Relaxed surfaces of K2TiO3 (Cmce)

Miller indices refer to the conventional cell with roughly a = 5.8 Å, b = 11.3 Å, c = 12.8 Å. A slab's termination, or an adsorbate's site, needn't be the most stable one. Unless it was free, the lattice is the bulk crystal's, which may come from another functional.

A (010) slab (16 K, 24 O and 8 Ti atoms), relaxed in r2SCAN:
48
Lattice="5.8857 0 0 0 12.7259 0 0 0 25.7688" pbc="T T F"
K 2.943 1.733 7.918
K 0 4.63 7.918
O 0 1.8 8.3
O 2.943 4.563 8.3
K 2.943 7.253 8.651
K 0 11.836 8.651
O 0 6.956 9.082
O 2.943 12.133 9.082
O 1.471 9.544 9.558
O 4.414 9.544 9.558
Ti 0 2.116 10.038
Ti 2.943 4.247 10.038
Ti 0 8.466 9.992
Ti 2.943 10.623 9.992
O 1.471 3.181 10.491
O 4.414 3.181 10.491
O 0 0.635 10.998
O 2.943 5.728 10.998
K 2.943 0.922 11.453
K 0 5.441 11.453
O 0 8.141 11.736
O 2.943 10.948 11.736
K 2.943 8.153 12.234
K 0 10.936 12.234
K 0 1.79 13.535
K 2.943 4.573 13.535
O 2.943 1.778 14.032
O 0 4.585 14.032
K 0 7.285 14.316
K 2.943 11.804 14.316
O 2.943 6.998 14.771
O 0 12.091 14.771
O 1.471 9.544 15.278
O 4.414 9.544 15.278
Ti 2.943 8.479 15.731
Ti 0 10.61 15.731
Ti 2.943 2.103 15.776
Ti 0 4.26 15.776
O 1.471 3.181 16.21
O 4.414 3.181 16.21
O 2.943 0.593 16.687
O 0 5.77 16.687
K 0 0.89 17.118
K 2.943 5.473 17.118
O 2.943 8.163 17.469
O 0 10.926 17.469
K 0 8.096 17.851
K 2.943 10.993 17.851

A (001) slab (8 K, 12 O and 4 Ti atoms), relaxed in r2SCAN:
24
Lattice="5.8857 0 0 2.9429 5.7314 0 0 0 26.9706" pbc="T T F"
O 2.943 3.794 7.817
K 5.886 4.33 7.973
O 2.943 0.983 8.927
K 5.886 0.391 9.088
Ti 2.943 2.74 9.205
O 4.415 3.236 10.272
O 7.356 3.236 10.272
Ti 5.886 2.823 11.347
O 5.886 1.093 11.748
K 2.943 0.632 11.763
K 2.943 4.217 12.539
O 5.886 3.839 12.793
O 2.943 1.892 14.178
K 5.886 1.515 14.432
O 2.943 4.638 15.222
K 5.886 5.099 15.208
Ti 2.943 2.908 15.624
O 1.472 2.496 16.699
O 4.413 2.496 16.699
Ti 5.886 2.991 17.766
K 2.943 5.34 17.883
O 5.886 4.748 18.043
K 2.943 1.402 18.997
O 5.886 1.938 19.154
